Relaxed structures from a DFT study of interstitial H in amorphous In-Ga oxide (In:Ga = 3:1)

They can include metastable forms and reference structures, such as a clean host or a free molecule. Learned potentials proposed many of the starting structures, and made any amorphous part.

A periodic cell (Ga18HIn54O108, charge +1), relaxed in r2SCAN:
181
Lattice="13.3577 0 0 0 13.3577 0 0 0 13.3577" pbc="T T T"
In 4.257 0.567 0.015
In 1.017 8.628 0.006
O 2.233 13.252 0.096
In 0.043 4.611 0.188
O 0.066 10.451 0.244
In 8.166 6.794 0.35
O 11.477 8.409 0.404
O 11.637 5.814 0.461
O 8.207 8.804 0.643
O 2.78 10.082 0.688
O 11.829 3.062 0.765
In 10.117 4.383 0.846
O 6.269 6.061 0.841
Ga 11.563 13.091 0.862
O 10.658 11.47 0.986
O 3.705 2.429 1.105
Ga 4.319 9.187 1.315
In 1.365 11.733 1.35
O 13.266 13.312 1.422
In 1.399 1.584 1.471
O 6.627 3.035 1.572
In 6.491 11.88 1.611
In 8.313 1.761 1.732
O 1.375 4.47 1.746
O 1.178 7.642 1.779
O 4.897 13.15 1.794
In 2.667 6.1 1.923
O 10.428 0.571 2.124
O 9.404 6.185 2.086
In 11.382 7.159 2.217
O 4.103 7.632 2.247
Ga 4.955 3.104 2.342
O 5.422 10.242 2.271
Ga 8.323 9.051 2.414
O 7.766 13.35 2.501
O 9.492 3.269 2.614
In 11.443 2.287 2.808
O 4.332 4.796 2.838
In 5.779 6.437 2.938
O 7.979 10.784 2.854
In 9.673 12.054 2.913
O 2.248 0.377 2.999
O 0.125 2.312 3.16
O 0.926 10.81 3.225
O 9.828 8.484 3.31
O 12.126 5.498 3.389
O 7.096 8.094 3.483
In 1.124 8.726 3.465
In 4.198 0.269 3.717
In 0.535 4.334 3.694
O 11.203 11.045 3.828
O 12.494 8.2 3.873
O 4.87 2.236 3.992
O 1.884 5.964 4.049
O 7.262 5.308 4.178
In 6.214 10.183 4.211
In 8.827 6.765 4.276
Ga 12.934 11.409 4.334
Ga 7.331 0.128 4.361
O 5.812 12.454 4.479
In 8.639 3.602 4.591
O 12.932 13.193 4.566
In 1.27 1.092 4.738
O 7.414 1.929 4.676
O 10.772 2.361 4.828
In 3.403 4.8 4.862
O 4.273 10.03 4.936
O 8.852 12.624 4.858
O 1.99 3.162 4.985
O 4.78 6.579 4.986
In 10.932 9.327 4.995
In 12.474 6.525 5.248
O 1.884 8.636 5.302
O 9.752 4.954 5.648
O 10.561 7.347 5.64
O 3.064 0.062 5.702
Ga 5.917 2.665 5.676
In 11.569 0.707 5.838
O 12.981 4.546 5.848
O 7.492 10.178 5.834
In 3.803 8.174 5.866
O 12.748 10.377 5.934
O 4.724 4.012 6.212
In 6.238 5.69 6.294
In 3.846 11.48 6.264
Ga 8.832 11.504 6.348
O 7.827 7.162 6.4
O 0.224 1.538 6.569
In 11.197 3.685 6.567
O 7.301 3.844 6.582
O 9.998 10.095 6.717
O 5.572 1.29 6.831
In 1.117 3.435 6.948
O 10.533 12.647 6.885
Ga 7.188 8.834 7.049
In 0.887 9.316 6.998
O 13.245 7.378 7.099
O 2.312 5.172 7.242
O 5.347 8.769 7.197
In 9.648 6.434 7.33
O 2.216 10.859 7.441
In 3.667 0.928 7.624
O 11.017 1.876 7.568
O 5.002 12.344 7.717
O 2.654 7.961 7.806
In 11.55 11.063 7.831
O 7.944 12.313 7.786
Ga 1.398 6.591 7.905
Ga 6.639 0.273 7.997
O 5.227 6.098 8.12
O 10.957 4.988 8.202
O 13.184 12.48 8.181
O 8.023 1.568 8.275
O 2.668 2.629 8.293
In 9.63 0.333 8.511
In 3.954 4.485 8.501
In 12.813 1.159 8.659
In 7.444 3.51 8.698
Ga 1.45 11.884 8.749
O 13.285 3.284 8.786
O 10.231 7.809 8.777
O 7.747 8.986 8.775
O 12.881 9.723 8.865
In 4.536 7.974 8.971
O 5.434 3.188 9.062
O 8.378 5.511 9.104
O 2.774 13.121 9.184
In 12.195 7.662 9.405
H 9.196 5.144 9.48
O 9.99 11.526 9.452
O 0.627 6.457 9.568
Ga 8.481 10.474 9.655
In 4.893 11.75 9.699
O 5.95 0.317 9.803
O 11.266 0.437 9.8
O 4.299 9.81 9.937
In 11.801 4.491 10.021
In 1.492 3.011 10.221
In 8.69 7.549 10.211
O 6.895 11.113 10.459
O 2.796 4.519 10.56
O 1.206 11.372 10.568
O 0.556 1.187 10.651
O 4.117 6.899 10.678
Ga 13.08 10.285 10.737
In 5.468 2.212 10.849
O 7.655 2.958 10.834
O 11.159 6.357 10.912
O 10.756 2.943 11.046
O 9.02 0.246 11.143
Ga 10.724 12.613 11.075
In 2.082 6.509 11.204
O 8.928 9.414 11.164
O 12.633 8.605 11.312
In 2.166 13.271 11.301
O 13.227 4.007 11.444
Ga 9.198 2.103 11.461
O 3.462 1.776 11.557
O 2.062 8.616 11.624
O 11.63 11.084 11.644
In 7.113 12.9 11.566
O 7.172 7.338 11.721
O 4.016 12.095 11.668
In 3.537 10.004 11.871
In 12.453 2.088 12.125
O 5.281 4.104 12.111
In 7.13 9.553 12.291
In 5.177 6.517 12.407
Ga 11.983 7.101 12.407
O 11.392 0.366 12.529
O 6.128 1.09 12.567
O 0.469 6.561 12.639
In 3.248 3.672 12.749
O 8.753 5.076 12.802
O 5.098 8.9 12.945
In 7.109 3.786 12.983
O 1.174 2.688 13.098
O 7.152 11.506 13.109
O 3.203 5.778 13.167
O 8.88 2.468 13.269
Ga 11.581 10.222 13.354

A periodic cell (Ga18HIn54O108, charge +1), relaxed in HSE06:
181
Lattice="13.3577 0 0 0 13.3577 0 0 0 13.3577" pbc="T T T"
In 4.248 0.613 0.044
O 2.254 13.234 0.081
In 0.04 4.61 0.196
O 0.07 10.436 0.202
In 8.147 6.776 0.377
O 11.482 8.403 0.414
O 11.646 5.814 0.481
O 8.213 8.779 0.651
O 2.796 10.085 0.67
O 11.816 3.073 0.793
In 10.126 4.392 0.882
O 6.251 6.098 0.864
Ga 11.585 13.08 0.862
O 10.681 11.464 0.983
O 3.719 2.463 1.098
Ga 4.33 9.2 1.317
In 1.37 11.698 1.294
O 13.292 13.277 1.424
In 1.378 1.555 1.478
O 6.631 3.041 1.559
In 6.485 11.895 1.604
In 8.31 1.778 1.734
O 1.364 4.515 1.743
O 1.219 7.681 1.775
O 4.901 13.165 1.796
In 2.671 6.118 1.921
O 10.46 0.558 2.126
O 9.414 6.189 2.105
In 11.375 7.159 2.224
Ga 4.966 3.129 2.337
O 4.105 7.649 2.252
O 5.415 10.266 2.288
Ga 8.312 9.062 2.417
O 7.776 0.009 2.48
O 9.487 3.26 2.636
In 11.438 2.278 2.824
O 4.338 4.811 2.848
O 7.979 10.8 2.829
In 5.767 6.462 2.948
In 9.684 12.051 2.897
O 2.279 0.453 3.022
O 0.12 2.323 3.153
O 0.918 10.815 3.185
O 9.817 8.494 3.312
O 12.146 5.511 3.395
O 7.094 8.103 3.481
In 1.111 8.745 3.458
In 4.216 0.298 3.719
In 0.539 4.34 3.681
O 11.212 11.05 3.813
O 12.494 8.197 3.861
O 4.897 2.254 3.989
O 1.889 5.956 4.05
O 7.267 5.327 4.181
In 6.211 10.247 4.219
Ga 7.356 0.148 4.34
In 8.809 6.791 4.267
Ga 12.94 11.418 4.308
O 5.831 12.492 4.455
In 8.613 3.628 4.589
O 12.972 13.191 4.589
In 1.279 1.12 4.744
O 7.427 1.937 4.712
O 10.805 2.343 4.837
In 3.404 4.802 4.846
O 8.853 12.607 4.822
O 1.968 3.19 4.993
O 4.778 6.581 4.997
In 10.944 9.331 4.974
O 4.305 10.067 4.997
In 12.476 6.521 5.238
O 1.913 8.687 5.273
O 10.566 7.342 5.615
O 3.069 0.074 5.704
Ga 5.913 2.67 5.698
O 9.744 4.936 5.662
In 11.614 0.707 5.848
O 7.483 10.183 5.834
O 12.947 4.553 5.879
In 3.815 8.192 5.854
O 12.75 10.375 5.905
O 4.703 4.017 6.208
In 6.234 5.704 6.302
In 3.783 11.498 6.292
Ga 8.829 11.511 6.323
O 7.838 7.16 6.386
O 0.248 1.541 6.586
In 11.176 3.675 6.577
O 7.267 3.855 6.599
O 10.003 10.106 6.679
O 5.544 1.314 6.871
O 10.534 12.651 6.853
In 1.093 3.449 6.952
Ga 7.192 8.828 7.038
In 0.874 9.314 6.962
O 13.272 7.381 7.058
O 5.367 8.698 7.199
O 2.29 5.163 7.279
In 9.663 6.446 7.296
O 2.162 10.864 7.447
In 3.637 0.925 7.633
O 11.03 1.863 7.559
O 4.954 12.349 7.736
O 7.938 12.381 7.718
O 2.672 7.961 7.771
In 11.529 11.065 7.814
Ga 1.405 6.611 7.901
Ga 6.636 0.312 8.014
O 5.228 6.059 8.13
O 13.131 12.493 8.172
O 8.027 1.595 8.322
O 2.663 2.645 8.292
O 10.843 4.915 8.252
In 3.965 4.44 8.44
In 9.625 0.336 8.459
In 12.793 1.164 8.683
In 7.433 3.528 8.726
Ga 1.396 11.904 8.742
O 13.257 3.289 8.793
O 10.238 7.738 8.801
O 7.78 8.97 8.755
O 12.836 9.721 8.859
In 4.527 7.927 8.962
O 5.439 3.198 9.108
O 8.372 5.496 9.093
O 2.683 13.17 9.15
H 9.269 5.147 9.246
O 9.971 11.516 9.426
In 12.196 7.671 9.453
O 0.648 6.514 9.564
Ga 8.508 10.429 9.677
In 4.951 11.695 9.685
O 5.961 0.296 9.813
O 11.218 0.438 9.784
O 4.362 9.759 9.928
In 11.755 4.467 10.055
In 1.456 3.034 10.207
In 8.645 7.502 10.189
O 6.93 11.106 10.451
O 1.154 11.397 10.549
O 2.765 4.493 10.631
O 0.56 1.206 10.655
O 4.119 6.879 10.687
Ga 13.046 10.303 10.726
In 5.472 2.184 10.864
O 7.656 2.935 10.864
O 11.214 6.344 10.932
O 10.763 2.911 11.076
Ga 10.716 12.626 11.078
O 9.024 0.219 11.225
In 2.088 6.502 11.212
O 8.911 9.349 11.163
O 12.642 8.622 11.333
In 2.186 13.27 11.278
Ga 9.202 2.078 11.48
O 13.209 4.004 11.459
O 3.484 1.756 11.588
O 2.094 8.6 11.631
O 11.587 11.075 11.633
O 3.986 12.045 11.582
In 7.116 12.875 11.575
O 7.169 7.301 11.729
In 3.573 9.972 11.846
O 5.298 4.096 12.13
In 12.471 2.092 12.153
In 7.141 9.521 12.31
In 5.181 6.478 12.405
Ga 12.003 7.098 12.43
O 11.452 0.351 12.527
O 6.117 1.049 12.564
In 3.251 3.677 12.736
O 0.484 6.563 12.651
O 8.75 5.063 12.86
In 7.129 3.757 12.964
O 5.115 8.913 12.953
O 1.148 2.674 13.134
O 7.113 11.476 13.106
O 3.221 5.771 13.182
O 8.884 2.456 13.281
Ga 11.584 10.209 13.343
In 1.04 8.628 13.351

A periodic cell (Ga18HIn54O108, charge -1), relaxed in r2SCAN:
181
Lattice="13.3577 0 0 0 13.3577 0 0 0 13.3577" pbc="T T T"
O 8.681 2.215 0.039
Ga 11.665 10.378 0.027
O 2.108 13.266 0.054
In 13.208 4.611 0.243
In 0.969 8.712 0.159
O 0.125 10.58 0.313
O 11.595 5.954 0.545
O 11.71 8.564 0.45
O 8.313 8.766 0.498
O 2.745 10.041 0.714
O 6.404 6.12 0.755
Ga 11.473 13.21 0.883
O 11.675 3.157 0.967
O 10.642 11.538 0.984
O 3.459 2.377 1.094
In 10.075 4.509 1.145
Ga 4.364 9.209 1.239
In 1.281 1.581 1.393
O 6.485 3.071 1.5
In 1.374 11.821 1.457
O 13.174 13.343 1.468
In 6.503 11.91 1.571
O 1.335 4.494 1.665
O 4.835 13.095 1.717
In 2.681 6.1 1.832
O 1.108 7.587 1.822
In 8.156 1.911 2.004
O 9.37 6.323 2.033
O 10.377 0.592 2.212
Ga 4.806 3.064 2.223
In 11.424 7.231 2.241
O 4.13 7.641 2.163
Ga 8.399 9.037 2.246
O 5.466 10.245 2.231
O 7.719 13.353 2.536
O 4.356 4.806 2.737
O 9.422 3.361 2.823
In 5.828 6.456 2.771
O 8.026 10.755 2.77
O 2.194 0.224 2.892
In 11.399 2.295 2.895
In 9.669 12.074 2.947
O 0.128 2.298 3.16
O 9.886 8.551 3.246
O 0.893 10.729 3.255
O 12.055 5.396 3.39
O 7.153 8.099 3.378
In 1.117 8.631 3.538
In 4.177 0.217 3.624
In 0.557 4.332 3.643
O 11.174 11.001 3.848
O 4.914 2.158 3.873
O 1.919 5.965 3.957
O 12.489 8.077 3.978
In 8.804 6.86 4.148
In 6.332 10.146 4.138
O 7.494 5.274 4.301
Ga 12.902 11.383 4.335
Ga 7.293 0.098 4.387
O 7.524 1.934 4.539
O 5.785 12.398 4.455
In 1.268 1.011 4.624
O 12.893 13.163 4.563
In 3.466 4.828 4.734
O 2.092 3.142 4.785
O 10.744 2.285 4.869
O 4.891 6.568 4.87
O 4.402 9.92 4.871
O 8.796 12.583 4.9
In 8.969 3.523 4.997
In 10.939 9.266 5.015
In 12.264 6.321 5.293
O 2.005 8.591 5.302
Ga 6.051 2.608 5.543
O 10.394 7.243 5.602
O 3.114 13.328 5.564
O 7.574 10.148 5.803
In 11.664 0.794 5.924
O 13.074 4.507 5.949
In 3.944 8.122 5.862
O 12.777 10.315 5.91
O 4.888 3.999 5.993
In 3.951 11.405 6.142
In 6.365 5.654 6.181
O 10.137 4.724 6.329
Ga 8.907 11.495 6.386
O 0.374 1.455 6.501
O 7.801 7.184 6.493
O 7.415 3.759 6.586
O 5.743 1.218 6.712
O 10.086 10.099 6.723
In 1.354 3.318 6.781
In 0.958 9.298 6.946
O 10.552 12.7 6.896
O 2.458 5.156 7.021
O 13.305 7.287 7.038
Ga 7.226 8.885 7.096
O 5.388 8.85 7.265
O 2.299 10.846 7.329
In 3.784 0.797 7.47
In 11.654 3.865 7.459
In 9.472 6.336 7.484
O 5.046 12.297 7.631
O 11.202 1.872 7.723
Ga 1.567 6.559 7.719
O 2.742 7.962 7.734
In 11.64 11.071 7.817
O 2.99 2.602 7.904
O 5.201 6.132 7.936
O 7.963 12.128 7.92
Ga 6.72 0.216 7.998
In 4.179 4.329 8.081
O 13.272 12.454 8.056
O 8.139 1.455 8.238
O 0.109 3.228 8.507
In 9.825 0.383 8.632
In 13.068 1.096 8.712
O 10.333 7.756 8.685
O 7.919 9.16 8.742
Ga 1.513 11.812 8.671
In 7.646 3.413 8.786
O 13.046 9.645 8.757
In 4.551 7.977 8.985
O 5.595 3.304 9.105
O 8.862 5.067 9.141
O 11.729 5.292 9.1
In 12.327 7.473 9.088
O 2.796 13.102 9.081
O 10.144 11.57 9.37
O 0.916 6.507 9.465
Ga 8.369 10.82 9.491
In 4.74 11.779 9.644
O 5.867 0.348 9.695
O 11.469 0.39 9.91
O 4.099 9.827 9.881
In 0.282 4.518 10.068
In 9.081 8.084 10.32
O 6.7 11.171 10.375
O 1.211 11.375 10.472
O 0.534 1.301 10.622
O 4.1 6.941 10.703
Ga 13.293 10.017 10.7
In 5.334 2.165 10.801
In 10.268 4.802 10.788
O 7.576 2.721 10.92
O 10.43 2.727 10.893
O 2.153 4.558 10.908
O 9.001 0.033 11.038
O 12.391 8.394 10.996
Ga 10.813 12.455 11.047
O 8.945 9.986 11.131
In 2.053 0.008 11.212
In 2.134 6.67 11.363
O 7.393 7.637 11.515
In 7.018 12.887 11.528
O 3.409 1.64 11.567
H 6.754 5.328 11.584
O 10.289 6.777 11.558
O 1.713 8.866 11.571
O 11.828 10.986 11.607
O 3.908 12.133 11.631
Ga 9.07 1.802 11.658
O 12.354 4.245 11.658
In 12.329 2.05 11.834
In 3.431 10.073 11.856
O 4.99 3.805 12.228
In 7.118 9.649 12.224
In 5.214 6.061 12.258
Ga 11.891 7.237 12.44
O 11.256 0.388 12.524
O 6.025 1.018 12.521
In 2.885 3.513 12.579
O 0.38 6.62 12.609
O 8.892 4.832 12.805
In 7.05 3.657 12.878
O 5.078 9.143 12.861
O 0.836 2.704 13.04
O 3.234 5.837 13.14
O 7.192 11.554 13.093
In 4.152 0.515 13.308
In 8.26 6.774 13.29

A periodic cell (Ga18HIn54O108, charge -1), relaxed in HSE06:
181
Lattice="13.3577 0 0 0 13.3577 0 0 0 13.3577" pbc="T T T"
O 8.665 2.24 0.042
In 8.202 6.774 0.007
Ga 11.65 10.357 0.025
O 2.136 13.25 0.041
In 1.024 8.707 0.106
In 13.202 4.607 0.242
O 0.124 10.542 0.209
O 11.655 8.556 0.45
O 8.31 8.762 0.542
O 11.604 5.957 0.562
O 2.754 10.11 0.735
O 6.342 6.189 0.791
Ga 11.498 13.199 0.883
O 11.671 3.179 0.981
O 10.663 11.537 0.985
O 3.467 2.386 1.093
In 10.08 4.521 1.148
Ga 4.353 9.273 1.259
In 1.279 1.547 1.397
In 1.377 11.773 1.385
O 13.211 13.294 1.439
O 6.474 3.1 1.476
In 6.511 11.925 1.577
O 1.307 4.523 1.669
O 4.852 13.109 1.713
In 2.646 6.113 1.828
O 1.114 7.63 1.802
In 8.129 1.954 1.997
O 9.379 6.32 2.053
O 10.436 0.573 2.226
Ga 4.806 3.092 2.22
In 11.415 7.229 2.243
O 4.057 7.696 2.154
Ga 8.374 9.05 2.287
O 5.473 10.269 2.267
O 7.745 0.03 2.504
O 4.352 4.834 2.734
O 9.423 3.356 2.81
In 5.733 6.56 2.762
O 8.023 10.776 2.779
O 2.211 0.266 2.901
In 11.386 2.307 2.89
In 9.677 12.083 2.935
O 0.116 2.299 3.148
O 0.864 10.734 3.205
O 9.868 8.546 3.262
O 12.074 5.406 3.413
O 7.142 8.084 3.396
In 1.101 8.656 3.519
In 4.183 0.236 3.618
In 0.558 4.332 3.636
O 11.167 10.994 3.823
O 4.923 2.168 3.857
O 1.931 5.953 3.953
O 12.486 8.075 3.968
In 8.81 6.854 4.147
In 6.31 10.22 4.17
Ga 12.888 11.393 4.295
Ga 7.311 0.122 4.35
O 7.616 5.225 4.402
O 5.805 12.435 4.41
In 1.262 1.025 4.611
O 7.527 1.947 4.554
O 12.903 13.162 4.574
In 3.47 4.819 4.718
O 2.075 3.16 4.783
O 10.74 2.297 4.861
O 4.904 6.573 4.863
O 4.399 9.942 4.916
O 8.783 12.573 4.871
In 8.975 3.538 5.019
In 10.936 9.267 4.996
In 12.267 6.327 5.299
O 2.002 8.619 5.278
Ga 6.062 2.602 5.569
O 10.406 7.242 5.601
O 3.104 13.319 5.557
O 7.548 10.136 5.808
In 11.684 0.824 5.909
In 3.938 8.123 5.854
O 12.764 10.322 5.873
O 4.898 4.004 5.962
O 13.082 4.536 5.984
In 6.386 5.644 6.179
In 3.83 11.393 6.158
O 10.145 4.713 6.37
Ga 8.86 11.496 6.359
O 0.377 1.466 6.482
O 7.813 7.17 6.521
O 7.398 3.735 6.627
O 5.732 1.207 6.726
O 10.07 10.13 6.672
In 1.358 3.313 6.783
In 0.905 9.276 6.912
O 10.541 12.738 6.853
O 2.455 5.136 7.055
O 13.315 7.3 7.06
Ga 7.221 8.865 7.101
O 5.394 8.78 7.262
O 2.213 10.817 7.344
In 3.772 0.765 7.475
In 11.678 3.874 7.469
In 9.484 6.334 7.489
O 4.969 12.271 7.614
O 11.223 1.886 7.708
Ga 1.571 6.552 7.731
O 2.755 7.941 7.71
In 11.596 11.106 7.751
O 3.013 2.582 7.859
O 5.22 6.086 7.918
O 7.93 12.145 7.878
Ga 6.727 0.243 8.006
In 4.201 4.297 8.048
O 13.222 12.47 8.077
O 8.141 1.466 8.288
O 0.129 3.208 8.522
In 9.831 0.396 8.576
In 13.046 1.101 8.732
O 10.352 7.731 8.702
O 7.947 9.159 8.729
O 12.918 9.677 8.716
Ga 1.456 11.804 8.682
In 7.638 3.429 8.805
In 4.554 7.912 8.975
O 5.593 3.301 9.125
O 8.879 5.058 9.149
O 11.763 5.282 9.103
In 12.338 7.474 9.139
O 2.735 13.088 9.07
O 10.105 11.618 9.342
O 0.923 6.499 9.474
Ga 8.373 10.813 9.483
In 4.763 11.738 9.614
O 5.842 0.333 9.675
O 11.414 0.433 9.907
O 4.187 9.774 9.867
In 0.296 4.518 10.063
In 9.095 8.068 10.327
O 6.723 11.187 10.363
O 1.145 11.314 10.464
O 0.511 1.229 10.644
Ga 13.063 10.162 10.611
O 4.163 6.822 10.671
In 5.329 2.144 10.797
In 10.305 4.807 10.768
O 7.569 2.724 10.927
O 10.433 2.754 10.944
O 2.145 4.519 10.926
O 12.522 8.449 11.032
O 8.978 0.046 11.109
O 8.95 9.969 11.115
Ga 10.741 12.53 11.059
In 2.074 13.342 11.203
In 2.189 6.601 11.379
O 10.42 6.772 11.462
In 7.006 12.869 11.535
O 3.41 1.622 11.57
O 7.459 7.632 11.551
O 11.699 11.031 11.607
O 3.889 12.093 11.562
Ga 9.065 1.823 11.667
O 12.395 4.213 11.654
H 6.79 5.332 11.673
O 2.014 8.673 11.694
In 12.348 2.053 11.85
In 3.533 10.036 11.837
O 4.995 3.769 12.222
In 5.199 5.991 12.279
In 7.171 9.64 12.258
O 11.271 0.415 12.541
O 6.005 0.988 12.499
Ga 11.929 7.24 12.456
In 2.886 3.486 12.587
O 0.382 6.597 12.599
O 8.892 4.881 12.838
In 7.064 3.658 12.857
O 5.136 9.196 12.915
O 0.843 2.687 13.07
O 7.186 11.549 13.102
O 3.242 5.764 13.165
In 4.151 0.542 13.328

A periodic cell (Ga18HIn54O108, charge -1), relaxed in r2SCAN:
181
Lattice="13.3577 0 0 0 13.3577 0 0 0 13.3577" pbc="T T T"
O 2.2 13.287 0.01
O 8.711 2.093 0.064
In 8.262 6.679 0.105
In 1.012 8.712 0.078
Ga 11.641 10.337 0.058
O 0.114 10.554 0.242
In 13.285 4.697 0.265
O 11.629 8.536 0.471
O 8.25 8.702 0.522
O 11.588 5.925 0.563
O 2.778 10.136 0.647
O 6.344 6.145 0.794
O 11.711 3.103 0.914
Ga 11.512 13.193 0.895
O 10.64 11.544 0.975
O 3.555 2.481 1.109
In 10.103 4.449 1.14
Ga 4.348 9.252 1.228
In 1.352 1.594 1.383
In 1.403 11.808 1.38
O 13.237 13.341 1.411
O 6.517 3.047 1.559
In 6.518 11.939 1.571
O 1.378 4.554 1.697
O 4.9 13.187 1.716
O 1.147 7.647 1.779
In 2.698 6.157 1.861
O 9.364 6.262 2.041
In 8.216 1.934 2.075
O 10.433 0.585 2.224
In 11.403 7.21 2.248
O 4.123 7.702 2.178
O 5.419 10.311 2.225
Ga 4.848 3.13 2.316
Ga 8.35 9.068 2.261
O 7.754 0.013 2.519
O 4.331 4.854 2.793
In 5.808 6.489 2.829
O 8.01 10.784 2.751
O 2.245 0.265 2.87
In 11.462 2.259 2.925
O 9.511 3.351 2.9
In 9.68 12.073 2.933
O 0.172 2.302 3.132
O 9.844 8.524 3.23
O 0.903 10.72 3.191
O 12.069 5.379 3.382
O 7.107 8.176 3.389
In 1.13 8.62 3.53
In 4.204 0.239 3.648
In 0.58 4.347 3.633
O 11.191 10.967 3.78
O 4.957 2.17 3.917
O 12.485 8.075 3.94
O 1.855 6.069 3.974
In 8.745 6.859 4.139
In 6.257 10.191 4.146
O 7.278 5.412 4.155
Ga 12.915 11.353 4.288
Ga 7.314 0.093 4.372
O 5.803 12.422 4.436
O 12.945 13.131 4.539
In 1.304 1.022 4.613
O 7.556 1.923 4.564
O 2.108 3.222 4.736
In 3.421 4.946 4.796
O 8.815 12.565 4.843
O 10.842 2.176 4.92
O 4.807 6.662 4.901
O 4.32 10.024 4.893
In 10.918 9.255 4.975
In 9.09 3.329 5.137
In 12.344 6.346 5.267
O 1.951 8.657 5.329
O 10.42 7.179 5.541
O 3.118 0.054 5.585
Ga 6.047 2.627 5.557
O 7.516 10.17 5.791
In 3.889 8.215 5.888
O 12.722 10.276 5.859
In 11.79 0.683 6.015
O 4.915 4.058 5.966
O 13.066 4.518 5.953
In 6.35 5.696 6.108
In 3.799 11.473 6.186
O 10.124 4.637 6.44
O 7.84 7.192 6.395
Ga 8.856 11.51 6.354
O 0.426 1.486 6.458
O 7.457 3.817 6.528
In 1.365 3.372 6.737
O 9.992 10.045 6.669
O 5.74 1.253 6.751
O 10.493 12.654 6.86
O 2.485 5.256 6.957
Ga 7.213 8.868 7.045
In 0.876 9.312 6.966
O 13.288 7.292 7.06
O 5.381 8.881 7.243
In 9.532 6.38 7.401
O 2.2 10.856 7.397
In 11.714 3.793 7.474
In 3.709 0.873 7.639
Ga 1.568 6.594 7.736
O 4.805 12.348 7.727
O 11.282 1.806 7.761
O 3.008 2.774 7.798
O 2.73 8.01 7.782
In 11.513 11.01 7.792
O 7.941 12.265 7.791
O 5.283 6.173 7.908
O 13.09 12.411 7.908
Ga 6.841 0.381 7.969
In 4.231 4.399 8.065
O 8.268 1.617 8.193
O 0.171 3.194 8.503
In 9.817 0.323 8.603
O 10.312 7.726 8.722
O 7.837 8.954 8.749
O 12.903 9.618 8.741
Ga 1.31 11.832 8.657
In 13.187 1.048 8.792
In 7.727 3.548 8.79
O 2.06 0.125 8.944
In 4.596 7.945 8.966
O 5.712 3.47 9.118
O 11.739 5.227 9.11
In 12.301 7.43 9.136
O 8.804 5.325 9.258
H 4.204 1.252 9.377
O 10.051 11.433 9.401
O 0.9 6.462 9.47
In 5.067 11.655 9.622
O 6.25 0.204 9.745
Ga 8.516 10.455 9.651
O 11.494 0.227 9.816
O 4.317 9.767 9.928
In 0.346 4.436 10.086
In 8.811 7.555 10.25
O 1.097 11.319 10.447
O 6.912 11.023 10.473
In 5.345 2.089 10.616
O 4.161 6.816 10.633
Ga 13.079 10.095 10.637
O 0.443 1.391 10.777
In 10.381 4.753 10.79
O 7.688 2.746 10.889
O 10.544 2.705 10.942
O 2.203 4.557 10.928
O 12.457 8.39 11.039
O 9.086 0.034 11.072
In 2.105 0.177 11.149
Ga 10.84 12.521 11.108
O 8.913 9.432 11.172
In 2.18 6.65 11.333
O 3.892 12.189 11.372
O 10.29 6.679 11.585
O 7.163 7.245 11.635
O 1.932 8.747 11.597
O 11.677 10.957 11.631
In 7.14 12.862 11.571
O 3.47 1.787 11.678
Ga 9.147 1.81 11.657
O 12.416 4.31 11.694
In 3.449 10.142 11.797
In 12.378 2.151 12.092
O 5.222 4.064 12.102
In 5.258 6.27 12.324
In 7.091 9.515 12.251
O 6.069 1.092 12.441
O 11.299 0.409 12.549
Ga 11.871 7.234 12.456
In 3.044 3.663 12.63
O 0.383 6.65 12.62
O 5.065 9.081 12.848
In 7.036 3.411 12.895
O 8.782 4.742 12.874
O 0.929 2.799 13.107
O 7.17 11.483 13.092
O 3.26 5.851 13.166
In 4.212 0.653 13.345
